Relaxed surfaces of La3In2Ga3O12 (Ia-3d)

Miller indices refer to the conventional cell with roughly a = 12.9 Å. A slab's termination, or an adsorbate's site, needn't be the most stable one. Unless it was free, the lattice is the bulk crystal's, which may come from another functional.

A (310) slab (36 Ga, 24 In, 36 La and 144 O atoms), relaxed in r2SCAN with the first 106 atoms held:
240
Lattice="12.9643 0 0 -6.4822 20.4984 0 0 0 29.5858" pbc="T T F"
O 9.31 2.785 12.171
O -2.526 8.21 12.294
O 0.715 13.32 12.266
O 4.47 0.809 12.372
In 0 0 12.538
In 6.482 0 12.538
O 0.413 2.135 12.496
O 0.715 6.394 12.548
In -3.241 10.249 12.538
In 3.241 10.249 12.538
O 5.767 14.105 12.528
O 3.655 16.357 12.453
O 2.828 4.142 12.623
O 6.069 18.364 12.58
O 2.012 19.69 12.704
O 5.767 7.178 12.81
O 9.008 12.289 12.782
O -2.828 17.713 12.905
La 3.241 6.662 13.05
Ga 9.723 6.662 13.05
O 7.711 9.631 13.085
Ga 0 11.787 13.05
La 6.482 11.787 13.05
O 10.952 0.547 13.156
O 6.896 4.467 13.273
O 1.229 10.415 13.347
Ga 1.621 3.075 13.563
La 4.862 3.075 13.563
Ga 8.103 3.075 13.563
La 11.344 3.075 13.563
O 3.956 12.027 13.566
O -2.526 14.621 13.559
O 7.711 16.233 13.779
O 6.896 1.683 13.852
O 10.952 5.602 13.97
O 1.229 17.017 14.04
La 0 14.861 14.075
Ga 6.482 14.861 14.075
La -3.241 19.986 14.075
Ga 3.241 19.986 14.075
O 3.655 8.935 14.221
O 2.526 14.359 14.344
O -0.715 19.47 14.316
O 8.494 6.958 14.422
O 2.828 2.008 14.503
O -0.413 8.284 14.546
O 0.413 4.015 14.63
In 0 6.15 14.588
In 6.482 6.15 14.588
O -0.715 12.543 14.598
In -3.241 16.399 14.588
In 3.241 16.399 14.588
O -5.767 20.254 14.577
O -2.828 10.291 14.673
O 4.47 5.341 14.754
O 3.956 18.438 14.832
O 7.197 13.328 14.86
O 9.31 3.364 14.955
La -3.241 12.812 15.1
Ga 3.241 12.812 15.1
O 5.253 15.78 15.135
Ga 0 17.936 15.1
La 6.482 17.936 15.1
O 2.012 6.697 15.206
O 6.069 10.616 15.323
O -1.229 16.565 15.397
O 9.008 0.272 15.609
Ga -1.621 9.224 15.613
La 1.621 9.224 15.613
Ga 4.862 9.224 15.613
La 8.103 9.224 15.613
O -3.956 18.177 15.616
O 11.735 1.884 15.829
O 6.069 7.832 15.902
O 2.012 11.752 16.019
Ga 0 0.512 16.125
La 6.482 0.512 16.125
O 5.253 2.668 16.09
Ga 3.241 5.637 16.125
La 9.723 5.637 16.125
O -3.655 15.084 16.27
O 3.956 0.01 16.394
O 7.197 5.121 16.366
O 4.47 13.108 16.471
In 3.241 2.05 16.638
In 9.723 2.05 16.638
O -0.715 5.906 16.627
O 10.137 8.157 16.553
In 0 12.299 16.638
In 6.482 12.299 16.638
O 0.413 14.434 16.596
O 0.715 18.693 16.648
O -0.413 10.164 16.68
O 2.828 16.441 16.723
O 8.494 11.49 16.804
O 2.526 4.089 16.882
O 5.767 19.477 16.91
O 3.655 9.514 17.005
O 1.229 1.432 17.185
La 0 3.587 17.15
Ga 6.482 3.587 17.15
Ga -3.241 18.961 17.15
La 3.241 18.961 17.15
O -2.012 12.846 17.256
O 7.711 2.216 17.447
O 6.896 16.766 17.373
O 2.802 12.16 8.268
O 6.912 10.46 8.423
O 7.825 6.772 8.549
O -2.162 9.277 8.5
In 6.719 8.426 8.597
O -3.834 12.732 8.665
O 4.597 8.734 8.859
Ga 2.919 13.808 8.999
La -3.228 14.843 9.078
O 0.253 12.811 9.157
La -1.647 11.152 9.385
La 4.856 11.208 9.432
Ga 8.101 11.445 9.491
O 10.596 2.384 9.573
Ga 1.527 11.489 9.577
O 4.627 13.778 9.598
O 7.755 3.876 9.793
La 9.837 7.802 9.752
O 0.526 10.052 9.863
La -0.072 2.452 9.988
O 1.233 4.611 10.011
O 2.022 14.95 10.042
O 2.596 2.046 10.061
Ga 3.701 7.786 10.06
O -2.82 16.894 10.147
O -0.892 7.006 10.28
Ga 6.702 2.574 10.414
In 9.755 4.007 10.546
In 3.157 4.082 10.523
O 4.096 6.069 10.47
O 9.222 10.355 10.456
O 6.757 12.315 10.487
O 6.133 16.494 10.508
O 12.241 0.398 10.613
O 7.155 8.109 10.626
O -2.041 13.747 10.646
In 0.021 14.275 10.577
In 6.371 14.426 10.575
O 3.603 18.525 10.624
O 7.246 0.947 10.743
La 6.743 5.764 10.822
La 9.901 0.456 10.871
O 5.203 3.479 10.943
O 2.887 11.692 10.891
Ga -0.01 5.597 11.005
O -4.536 14.823 11.009
Ga 3.09 0.788 11.188
O -1.194 4.191 11.327
O -0.422 18.756 11.327
O 2.692 8.434 11.4
O 9.101 5.844 11.454
Ga -1.619 17.391 11.489
Ga 4.844 17.479 11.471
La -4.842 17.363 11.573
La 1.655 17.603 11.621
O 5.206 10.1 11.669
O -0.32 16.016 11.675
La -0.064 8.68 11.821
O -4.44 19.94 11.788
O -1.252 10.914 11.958
Ga 6.433 8.754 12.144
Ga -3.266 13.832 12.061
La 3.272 13.886 12.148
Ga 1.617 15.364 17.644
La 4.879 15.295 17.686
La -1.617 15.373 17.741
Ga 8.094 15.368 17.651
O 3.81 6.376 17.76
O 10.499 4.085 17.879
O 1.149 8.002 17.925
O 6.895 13.978 17.939
O -2.041 17.879 18.032
La 6.333 6.68 18.137
O 7.629 8.801 18.086
O 10.125 0.743 18.2
Ga 0.041 6.639 18.166
O 5.728 11.235 18.341
Ga -3.236 11.8 18.266
O 6.076 0.048 18.524
La 3.255 11.772 18.455
O -4.497 19.255 18.464
O 5.735 4.406 18.62
In 3.216 8.29 18.639
In 9.612 8.421 18.617
O 0.744 12.138 18.646
O 2.84 14.383 18.586
O 3.701 2.043 18.726
O 8.874 6.379 18.704
O 0.493 16.341 18.732
In -0.035 18.452 18.692
In 6.486 18.468 18.774
O -2.47 10.196 18.857
O 4.444 17.678 18.855
O 0.814 5.181 19.036
Ga 10.372 5.45 19.048
O -3.7 15.732 19.021
La 3.533 4.285 19.223
Ga 6.369 9.716 19.219
O -0.474 2.502 19.333
O -1.489 6.893 19.286
O 5.194 8.259 19.374
La -0.026 9.979 19.414
O 2.026 19.034 19.412
O 2.337 9.879 19.555
La 1.684 0.833 19.675
Ga 11.253 1.077 19.665
O -3.943 12.704 19.661
Ga 4.904 0.874 19.753
La 8.05 1.107 19.858
O -1.181 14.234 19.904
O 6.05 20.281 19.864
Ga 3.069 17.685 20.043
O 5.244 15.25 20.194
La 6.604 12.6 20.335
Ga 0.107 12.916 20.271
O 4.219 12.668 20.403
La -3.094 17.928 20.367
O 7.319 17.558 20.539
O -2.897 20.365 20.523
In 0.267 3.92 20.583
O -0.751 18.053 20.601
O 6.132 1.818 20.666
O 7.066 10.442 20.684
In -3.24 14.391 20.652
In 3.244 14.455 20.695
O 10.02 1.669 20.836
O 2.088 3.179 20.826
Ga 6.79 15.895 20.834
O -0.434 11.369 21.008
O 1.272 13.997 21.204
O 2.593 16.463 21.205
La -0.054 16.012 21.274
O 7.74 14.523 21.468
O -2.389 16.029 21.61

A (411) slab (48 Ga, 32 In, 48 La and 192 O atoms), relaxed in r2SCAN with the first 117 atoms held:
320
Lattice="18.3343 0 0 -9.1672 19.4465 0 0 0 27.8778" pbc="T T F"
La 5.729 5.402 11.739
Ga 14.897 5.402 11.739
Ga -1.146 15.125 11.739
La 8.021 15.125 11.739
O 14.881 3.539 11.839
O -5.381 11.675 11.823
O -6.299 17.509 11.824
O 0.917 4.526 11.868
O 7.239 7.485 12.037
O 10.297 8.337 12.019
O 4.37 12.226 12.018
In 0 6.482 12.121
In 9.167 6.482 12.121
In -4.584 16.205 12.121
In 4.584 16.205 12.121
O 13.964 0.738 12.224
O 8.037 4.627 12.224
O 11.095 5.48 12.205
O 5.381 1.289 12.419
O -0.917 8.438 12.374
O 3.453 9.425 12.404
O -2.869 14.901 12.419
Ga 3.438 7.563 12.503
La 12.605 7.563 12.503
Ga -8.021 17.286 12.503
La 1.146 17.286 12.503
O 10.882 0.253 12.598
O -3.666 9.124 12.617
O 9.965 11.414 12.561
O 0.213 11.966 12.756
O 6.512 16.932 12.817
Ga 2.292 3.781 12.885
Ga 11.459 3.781 12.885
La 2.292 13.505 12.885
La 11.459 13.505 12.885
O 6.512 10.077 12.954
O 0.213 15.044 13.014
O 1.715 7.31 13.172
O 9.965 15.595 13.209
O -3.666 17.885 13.154
La 3.438 0 13.267
Ga 12.605 0 13.267
La 1.146 9.723 13.267
Ga 10.313 9.723 13.267
O 14.549 6.273 13.351
O -2.869 12.108 13.352
O 3.453 17.584 13.367
O -0.917 18.571 13.396
O -1.13 2.936 13.547
O 4.797 6.825 13.546
In 0 1.08 13.649
In 9.167 1.08 13.649
O 1.928 2.083 13.565
In -4.584 10.804 13.649
In 4.584 10.804 13.649
O 16.406 0.078 13.733
O 4.37 14.783 13.752
O -8.037 18.672 13.751
O 10.084 3.036 13.902
O 5.714 4.023 13.931
O 12.036 9.5 13.946
O -5.381 15.334 13.947
Ga 5.729 2.161 14.031
La 14.897 2.161 14.031
Ga -1.146 11.884 14.031
La 8.021 11.884 14.031
O 12.834 3.722 14.145
O -0.798 6.012 14.089
O 7.452 14.298 14.126
O 8.954 6.564 14.284
O 2.655 11.531 14.345
La -2.292 8.103 14.413
La 6.875 8.103 14.413
Ga -2.292 17.826 14.413
Ga 6.875 17.826 14.413
O 2.655 4.675 14.482
O 8.954 9.642 14.542
O 7.452 1.908 14.7
O -0.798 10.193 14.737
O -5.501 12.484 14.682
Ga -1.146 4.321 14.795
La 8.021 4.321 14.795
La -3.438 14.045 14.795
Ga 5.729 14.045 14.795
O 12.953 0.872 14.879
O 12.036 6.706 14.88
O 5.714 12.182 14.895
O 10.084 13.169 14.924
O 4.37 1.423 15.074
O -1.928 16.128 15.093
O 1.13 16.98 15.075
In 4.584 5.402 15.177
In 13.751 5.402 15.177
In 0 15.125 15.177
In 9.167 15.125 15.177
O 4.797 9.381 15.28
O -1.13 13.27 15.279
O 1.928 14.122 15.261
O 8.25 17.081 15.43
O 15.466 4.098 15.474
O -3.786 9.932 15.475
O -5.714 18.068 15.459
O 9.965 0.611 15.617
La 1.146 6.482 15.559
Ga 10.313 6.482 15.559
Ga -5.729 16.205 15.559
La 3.438 16.205 15.559
O 1.715 8.896 15.654
O 5.501 17.766 15.672
O 0.213 1.162 15.812
La 2.292 2.701 15.941
La 11.459 2.701 15.941
O 6.512 6.129 15.873
Ga 2.292 12.424 15.941
Ga 11.459 12.424 15.941
O -2.655 18.72 16.009
O 0.213 4.24 16.07
O 14.748 6.298 7.865
O 4.62 18.269 7.918
La 5.479 4.192 8.035
O 8.127 8.46 8.019
O -1.572 16.643 7.97
O 3.812 5.748 8.113
O 11 13.992 8.114
La -0.888 14.156 8.166
Ga 6.977 0.827 8.287
O -0.379 8.716 8.264
La -2.184 10.31 8.398
La 6.988 10.582 8.445
O -0.664 11.938 8.431
Ga 14.68 4.566 8.466
Ga 5.978 19.294 8.531
O 8.409 12.352 8.64
O 3.778 14.984 8.635
O 11.676 6.953 8.652
Ga 9.287 13.954 8.662
La 5.667 15.972 8.696
O -1.933 4.235 8.785
O 2.854 8.893 8.785
O 0.899 15.388 8.849
O 7.291 18.081 8.82
O 3.881 3.103 8.856
O 13.263 3.622 8.904
La -1.348 6.618 8.87
O 8.204 15.441 8.864
O -3.023 14.515 9.048
In 0.073 17.353 9.027
O -8.033 19.165 8.984
Ga 7.756 7.071 9.054
In 4.343 7.484 9.129
In 9.257 17.348 9.141
O 6.213 6.224 9.203
In 13.613 7.488 9.174
O -4.201 11.286 9.18
O -7.126 16.533 9.225
O -0.799 19.305 9.314
Ga 1.1 8.629 9.369
O 5.433 11.954 9.427
Ga -2.696 16.262 9.362
O 12.511 0.785 9.529
La 10.343 8.685 9.477
La -5.804 18.424 9.516
Ga 3.521 18.421 9.494
O 5.516 0.491 9.56
O 0.845 2.845 9.59
O 15.424 1.198 9.669
O 9.434 3.347 9.698
O 10.932 10.933 9.659
Ga 2.38 14.674 9.735
Ga -6.759 14.77 9.662
La 2.285 4.699 9.755
La 11.289 4.874 9.762
O -2.793 8.345 9.754
O 5.572 9.106 9.926
O 9.199 6.49 9.958
O 0.788 6.863 10.018
O 1.774 18.054 9.984
Ga 1.107 1.134 10.171
O 6.346 3.481 10.212
La 3.479 10.782 10.233
Ga 12.687 10.793 10.207
La 10.337 1.18 10.285
O 2.009 12.878 10.303
O -3.896 17.203 10.29
O 12.654 8.928 10.367
O 8.176 9.963 10.377
O 4.864 17.563 10.468
In 4.578 2.146 10.618
In 13.684 2.197 10.574
O 1.154 10.028 10.627
In 9.267 11.817 10.625
In 0.063 11.872 10.579
O -0.981 13.717 10.565
O 9.982 13.935 10.633
O 13.545 6.016 10.673
O -1.849 10.833 10.686
O 5.766 14.8 10.843
O -1.124 16.724 10.779
O 2.841 0.842 10.876
La -1.079 3.28 10.928
Ga 8.075 3.287 10.939
O 3.759 6.642 10.938
La -3.409 12.917 10.901
Ga 5.76 12.923 10.98
O -5.501 14.538 10.974
O -1.729 5.754 11.093
O 8.931 17.367 11.242
O 11.801 2.937 11.282
O -0.283 1.003 11.446
Ga -2.306 9.194 11.395
Ga 6.816 9.182 11.374
O 2.639 15.485 11.429
La -2.31 19.044 11.397
La 6.917 18.911 11.454
O 3.66 3.847 11.604
O 7.502 12.712 11.607
O 8.345 1.587 11.679
O 9.969 4.767 16.201
O -7.468 15.951 16.177
Ga 3.43 8.617 16.261
La 12.51 8.732 16.281
O 5.422 14.96 16.326
La -8.074 18.325 16.266
Ga 1.18 18.377 16.278
O 15.443 1.344 16.379
O 3.441 6.766 16.422
O 14.71 7.086 16.351
O -0.832 7.75 16.371
O 11.13 10.711 16.565
O 8.043 11.552 16.577
O -4.427 15.488 16.624
In 4.596 0.002 16.745
O 4.298 3.991 16.741
In 4.65 19.416 16.738
O 10.27 7.827 16.792
In -0.054 9.754 16.776
In 9.173 9.757 16.807
O 12.867 4.533 16.931
O 7.223 8.747 16.851
O 0.969 11.62 16.914
O -3.544 12.648 16.889
O 2.861 18.175 17.019
Ga 17.147 1.12 17.074
Ga -3.421 10.84 17.074
La 5.663 10.883 17.1
O 8.378 14.657 17.129
La 7.888 0.929 17.24
O 7.495 3.489 17.195
O 3.641 12.406 17.272
O -0.103 15.184 17.323
O 2.596 0.8 17.416
Ga -2.059 6.879 17.47
Ga 6.798 7.039 17.548
O 11.779 13.357 17.457
O -0.125 18.199 17.528
O 5.688 1.465 17.726
O -1.71 10.681 17.665
La -2.26 16.68 17.674
O 12.808 1.658 17.788
Ga 5.703 3.264 17.818
O 3.725 9.543 17.799
La 6.904 16.763 17.756
O 8.423 18.927 17.81
La -1.106 13.011 17.892
Ga 8.067 12.961 17.862
O 2.962 15.331 17.854
La 14.909 3.37 18.014
O -1.863 5.17 18.012
O 10.014 2.303 18.111
In 9.126 4.35 18.14
O 13.618 9.893 18.121
In 4.723 14.087 18.109
In -0.047 4.238 18.171
O 1.029 6.119 18.166
O -1.101 2.443 18.345
O -4.217 18.059 18.287
O 8.216 6.274 18.429
O 6.303 12.724 18.365
In -4.558 13.92 18.387
O 1.852 3.322 18.537
O -7.253 17.633 18.493
O 5.333 18.425 18.45
Ga 12.472 5.255 18.646
O -2.58 14.626 18.63
Ga 1.273 15.029 18.589
La 10.324 15.048 18.608
La 3.663 5.379 18.741
O 12.473 7.209 18.738
O 0.824 9.312 18.719
Ga 11.362 1.305 18.808
O 5.413 7.187 18.757
Ga -5.558 17.088 18.812
Ga 1.87 1.543 18.915
O 9.784 9.591 18.86
In 14.235 8.163 19.039
La 11.413 11.509 19.05
Ga 1.293 7.656 19.066
O -2.196 7.796 19.065
La 2.239 11.315 19.068
O 9.447 12.896 19.059
O 10.716 5.137 19.18
La 10.016 7.461 19.234
O 1.011 13.327 19.224
O 5.347 15.714 19.2
O 5.287 4.118 19.338
O -5.746 15.438 19.394
La 3.656 17.256 19.361
O 8.64 16.598 19.48
O 7.82 0.058 19.579
O 13.779 4.475 19.566
In 4.324 8.682 19.649
In 0.326 18.167 19.602
In 9.447 18.415 19.607
O -5.178 12.475 19.735
O 1.37 16.428 19.812
O -1.741 18.023 19.788
O 2.055 19.354 19.876
O 2.77 7.322 20.038
O 1.155 0.66 20.257
O 3.976 10.514 20.315

A (110) slab (24 Ga, 16 In, 24 La and 96 O atoms), relaxed in r2SCAN with the first 94 atoms held:
160
Lattice="11.2274 0 0 -3.7425 10.5853 0 0 0 34.7722" pbc="T T F"
O 0.884 2.838 12.19
O 0.988 7.747 12.19
O 6.975 3.883 12.404
O 6.124 6.703 12.404
Ga 4.678 0.662 12.973
O 3.684 2.24 12.988
La 4.678 4.631 12.973
La 8.421 5.954 12.973
O -1.813 8.346 12.988
Ga -2.807 9.924 12.973
O 9.298 1.871 13.201
O 3.801 8.715 13.201
O 6.497 0.881 13.321
O 6.601 9.705 13.321
O 2.381 4.75 13.906
O -0.51 5.836 13.906
In 1.871 2.646 14.119
In 7.485 2.646 14.119
In 0 7.939 14.119
In 5.614 7.939 14.119
O 1.361 0.543 14.332
O 0.51 10.042 14.332
O 8.473 4.412 14.916
O 4.626 6.173 14.916
O 5.672 3.422 15.036
O 7.427 7.163 15.036
O 0.058 3.053 15.249
O 1.813 7.532 15.249
La 10.292 0.662 15.265
Ga -0.936 4.631 15.265
Ga 2.807 5.954 15.265
La 2.807 9.924 15.265
O 7.995 1.41 15.834
O 5.104 9.175 15.834
O 2.859 2.454 16.047
O -0.988 8.131 16.047
La 2.807 0 16.41
Ga 4.678 2.646 16.41
La 6.549 5.293 16.41
Ga -2.807 7.939 16.41
O 5.104 0.867 16.774
O -3.232 9.718 16.774
O -0.536 5.224 16.987
O 2.407 5.362 16.987
O 10.24 1.574 17.572
Ga 8.421 1.985 17.556
La 0.936 3.308 17.556
La 0.936 7.277 17.556
Ga 4.678 8.601 17.556
O 2.859 9.012 17.572
O 5.078 3.842 17.785
O 8.021 6.743 17.785
O 8.021 3.773 17.904
O 5.078 6.812 17.904
O 1.813 1.182 18.489
O 0.058 9.403 18.489
In 0 0 18.702
In 5.614 0 18.702
In -1.871 5.293 18.702
In 3.742 5.293 18.702
O 7.427 1.182 18.915
O 5.672 9.403 18.915
O 2.407 3.773 19.5
O -0.536 6.812 19.5
O -0.536 3.842 19.619
O 2.407 6.743 19.619
O 4.626 1.574 19.833
Ga 2.807 1.985 19.848
La 6.549 3.308 19.848
La 6.549 7.277 19.848
Ga -0.936 8.601 19.848
O -2.755 9.012 19.833
O 5.078 5.224 20.417
O 8.021 5.362 20.417
O 10.717 0.867 20.63
O 2.381 9.718 20.63
La 8.421 0 20.994
Ga -0.936 2.646 20.994
La 0.936 5.293 20.994
Ga 2.807 7.939 20.994
O 8.473 2.454 21.358
O 4.626 8.131 21.358
O 2.381 1.41 21.571
O -0.51 9.175 21.571
La 4.678 0.662 22.14
Ga 4.678 4.631 22.14
Ga 8.421 5.954 22.14
La -2.807 9.924 22.14
O 5.672 3.053 22.155
O 7.427 7.532 22.155
O 0.058 3.422 22.369
O 1.813 7.163 22.369
O 2.859 4.412 22.488
O -0.988 6.173 22.488
O 7.028 0.003 8.01
O 6.07 10.582 8.01
O -0.971 3.742 8.31
O 2.842 6.844 8.31
La 8.463 1.867 8.384
La 4.635 8.718 8.384
Ga 0.798 3.424 8.517
Ga 1.073 7.161 8.517
O 1.265 1.656 8.871
O 0.606 8.929 8.871
O 7.619 3.959 9.333
O 5.48 6.627 9.333
In 11.151 0.163 9.581
In 9.311 5.159 9.585
In 3.788 5.426 9.585
In 1.948 10.422 9.581
O 1.991 4.189 9.749
O -0.12 6.397 9.749
O 6.895 1.484 10.342
O 6.204 9.101 10.342
O 9.816 1.553 10.479
O 4.715 3.692 10.52
O 8.384 6.893 10.52
O 3.282 9.033 10.479
La 2.726 2.018 10.734
Ga 6.553 3.287 10.672
Ga 6.546 7.299 10.672
La -0.855 8.567 10.734
O 4.275 0.128 11.184
O -2.404 10.457 11.184
O -1.352 4.449 11.522
O 3.223 6.137 11.522
La 8.421 0 11.867
Ga 10.268 2.679 11.881
La 0.936 5.293 11.925
Ga 2.831 7.906 11.881
O 7.012 0.476 23.058
O 6.087 10.11 23.058
In 1.873 2.688 23.32
In -0.001 7.898 23.32
In 7.487 2.639 23.375
O 7.987 4.73 23.449
O 5.112 5.855 23.449
In 5.612 7.947 23.375
O 0.86 0.894 24.149
Ga 10.288 0.94 24.122
O 3.656 1.82 24.09
O -1.784 8.766 24.09
Ga 2.81 9.645 24.122
O 1.012 9.692 24.149
O 9.289 2.313 24.516
O 3.809 8.273 24.516
La -0.864 4.73 24.611
La 2.735 5.855 24.611
O 1.311 3.972 24.877
O 0.56 6.614 24.877
O 6.387 2.912 25.119
O 6.712 7.673 25.119
La 6.549 5.293 25.382
Ga 4.591 2.699 25.507
Ga -2.719 7.886 25.507
La 2.807 0 25.735
O 4.268 4.498 25.823
O 8.831 6.088 25.823
O 4.113 1.431 26.738
O -2.242 9.154 26.738

A (321) slab (36 Ga, 24 In, 36 La and 144 O atoms), relaxed in r2SCAN with the first 108 atoms held:
240
Lattice="11.2274 0 0 -3.7425 28.0062 0 0 0 27.4027" pbc="T T F"
O 3.232 9.452 11.524
O 2.755 15.074 11.542
O 4.73 6.885 11.569
In 0 3.001 11.718
In 5.614 3.001 11.718
Ga 6.549 6.501 11.718
O 0.988 11.19 11.691
Ga 8.421 13.503 11.718
In -1.871 17.004 11.718
In 3.742 17.004 11.718
Ga -0.936 20.505 11.718
O 6.497 22.817 11.745
Ga 0.936 27.506 11.718
O 4.73 18.933 11.894
O 4.253 24.555 11.912
O 2.755 27.123 11.867
O 6.949 4.698 11.974
O 9.892 4.672 12.11
O 9.866 7.814 12.091
O 6.601 13.41 12.119
La 2.807 5.251 12.151
La 0.936 8.752 12.151
O 6.124 10.273 12.235
O 9.414 12.017 12.249
Ga 6.549 19.254 12.151
Ga 4.678 22.755 12.151
O 3.801 12.435 12.33
O 1.929 18.037 12.331
O 8.846 15.086 12.608
O 7.543 17.758 12.653
O -0.884 24.149 12.898
O 5.555 27.053 12.862
O 9.892 1.826 12.969
Ga 10.292 6.251 13.017
La 8.421 9.752 13.017
O 0.51 14.06 12.963
La 2.807 20.254 13.017
Ga 0.936 23.755 13.017
O 6.949 1.93 13.06
O 6.975 7.608 13.158
O 4.278 3.627 13.316
O 0.884 6.552 13.298
O -0.058 27.193 13.265
O 1.336 3.497 13.361
La 2.807 1.5 13.45
La 4.678 8.502 13.45
In 0 12.003 13.45
In 5.614 12.003 13.45
La 6.549 15.503 13.45
O -1.336 20.508 13.54
La -2.807 22.505 13.45
In -1.871 26.006 13.45
In 3.742 26.006 13.45
O -0.884 17.453 13.603
O 6.949 20.378 13.585
O 7.543 24.819 13.636
O 4.253 16.397 13.743
O 4.278 22.075 13.841
Ga 10.292 0.25 13.884
La 8.421 3.751 13.884
O -0.51 9.945 13.938
La 2.807 14.253 13.884
Ga 0.936 17.754 13.884
O 1.336 22.179 13.932
O 1.929 24.958 14.039
O -2.859 27.863 14.003
O 3.684 6.247 14.248
O 2.381 8.919 14.293
O 9.298 5.968 14.57
O 7.427 11.57 14.571
Ga 6.549 1.25 14.75
Ga 4.678 4.751 14.75
O 1.813 11.988 14.652
O 5.104 13.732 14.666
La -0.936 15.253 14.75
La 8.421 18.754 14.75
O 4.626 10.595 14.782
O 1.361 16.192 14.81
O 1.336 19.334 14.791
O 4.278 19.307 14.926
O 6.497 5.072 15.007
O 4.73 24.889 15.034
O 3.232 27.456 14.988
O 4.73 1.188 15.156
Ga 0.936 3.501 15.183
In 1.871 7.002 15.183
In 7.485 7.002 15.183
Ga 2.807 10.502 15.183
O -0.988 12.815 15.209
Ga 4.678 17.504 15.183
In 0 21.005 15.183
In 5.614 21.005 15.183
Ga 6.549 24.505 15.183
O 6.497 17.121 15.332
O 8.473 8.931 15.359
O 7.995 14.553 15.377
O 6.949 22.702 15.439
O 10.344 3.408 15.583
Ga -0.936 9.252 15.616
Ga 8.421 12.753 15.616
O -1.336 22.676 15.575
La 2.807 23.255 15.616
O -1.361 25.817 15.556
La 0.936 26.756 15.616
O 9.866 0.271 15.699
O 1.929 2.015 15.714
O 7.543 2.433 15.795
O 5.672 8.035 15.796
O 0.746 11.265 8.043
O 0.869 16.094 8.03
La 4.576 10.657 8.07
In 7.455 13.058 8.088
O 2.863 9.005 8.315
O -0.576 19.525 8.251
O -2.732 21.254 8.28
O 3.277 14.354 8.377
Ga -0.938 21.298 8.362
Ga 1.212 9.591 8.623
In 1.84 12.925 8.58
Ga 2.548 15.998 8.609
O 6.176 17.947 8.701
O 5.66 21.882 8.747
O 2.913 23.337 8.724
Ga 4.706 23.379 8.742
O 6.291 14.684 8.774
La -1.094 15.258 8.843
La 8.317 19.015 8.937
O 0.077 22.626 8.861
O 1.983 0.338 8.979
O 2.453 20.107 9.079
O 10.277 6.285 9.159
O 5.039 25.048 9.226
O 5.441 9.128 9.371
O 6.095 11.746 9.41
Ga 6.522 16.365 9.507
La 4.655 19.81 9.488
La 2.906 2.206 9.63
O 3.235 11.743 9.617
O 3.166 17.329 9.6
O -0.149 9.181 9.697
O 8.432 16.566 9.725
Ga 0.616 5.827 9.829
La 0.938 18.611 9.834
O -3.127 24.138 9.77
O 8.831 13.421 9.879
O 0.443 13.632 9.906
In 1.849 21.98 9.928
In 7.481 22.178 9.948
La 8.365 4.289 10.004
O 7.486 6.796 10.146
In 9.23 7.845 10.091
In 3.784 7.98 10.08
La -0.963 11.488 10.091
O 7.024 2.496 10.192
O 9.789 2.649 10.237
La 2.733 25.325 10.16
O 1.235 4.25 10.305
O 8.377 9.864 10.313
La -0.976 24.503 10.349
O 0.618 26.301 10.337
O 6.618 27.64 10.309
O 1.876 7.074 10.375
Ga 6.554 10.215 10.446
La 4.833 13.777 10.43
Ga -2.802 27.908 10.39
O 6.977 20.027 10.531
O 4.048 3.984 10.603
O -0.121 16.187 10.742
O -1.394 18.88 10.874
O 5.561 15.97 11.09
O 3.696 21.567 11.132
La 6.585 25.415 11.109
La 8.51 0.857 11.174
O -1.921 21.926 11.165
O 1.376 23.655 11.23
O 0.856 20.545 11.309
O 4.291 1.262 11.399
O 1.431 1.477 11.387
Ga 2.823 11.233 11.435
Ga 0.922 14.803 11.363
O -2.319 26.335 11.367
O 1.403 5.057 16.024
O -0.02 7.698 15.967
O 7.172 20.095 16.338
O 4.26 4.064 16.413
Ga -0.886 24.242 16.422
O 3.152 14.194 16.469
La -2.823 27.977 16.526
Ga 4.971 13.925 16.557
O -2.053 17.045 16.578
O 3.518 17.31 16.609
O -1.224 19.77 16.581
O 1.577 21.434 16.569
La 6.598 10.091 16.748
O 6.874 25.552 16.726
La 4.727 26.752 16.729
O -0.872 10.609 16.83
O 0.243 14.762 16.825
In 1.953 15.892 16.85
O 0.938 24.546 16.826
O 2.396 10.761 16.915
In 7.4 15.911 16.851
La 2.674 19.491 16.869
In 3.794 2.093 16.968
In 9.32 2.179 17.022
La 10.199 5.657 17.013
O 2.975 7.323 16.98
La 0.722 12.137 16.999
O 6.041 12.422 17.031
O 4.448 21.736 16.96
O 8.036 6.382 17.099
Ga -0.686 18.108 17.126
La -2.849 21.663 17.247
O 7.493 12.567 17.294
Ga 4.742 7.703 17.441
O -0.44 27.872 17.447
La 6.654 4.577 17.506
O 5.716 15.251 17.593
O 0.965 17.843 17.638
O 2.408 27.029 17.715
O -0.076 1.547 17.982
O 8.795 3.889 17.998
La 2.856 5.294 18.036
Ga 5 23.067 18.015
O -1.777 23.782 17.979
O 3.734 24.371 18.089
O 8.336 0.589 18.184
Ga 6.58 0.791 18.195
O 5.384 9.184 18.243
O 5.493 2.122 18.268
O 5.04 6.088 18.335
In 7.821 24.893 18.444
O 2.617 2.794 18.554
Ga 0.829 2.973 18.561
In 1.879 25.213 18.581
O 6.638 23.177 18.703
O 0.509 4.697 18.756
O -2.559 26.664 18.927
Ga -0.764 26.831 18.878
O 0.405 25.848 19.79
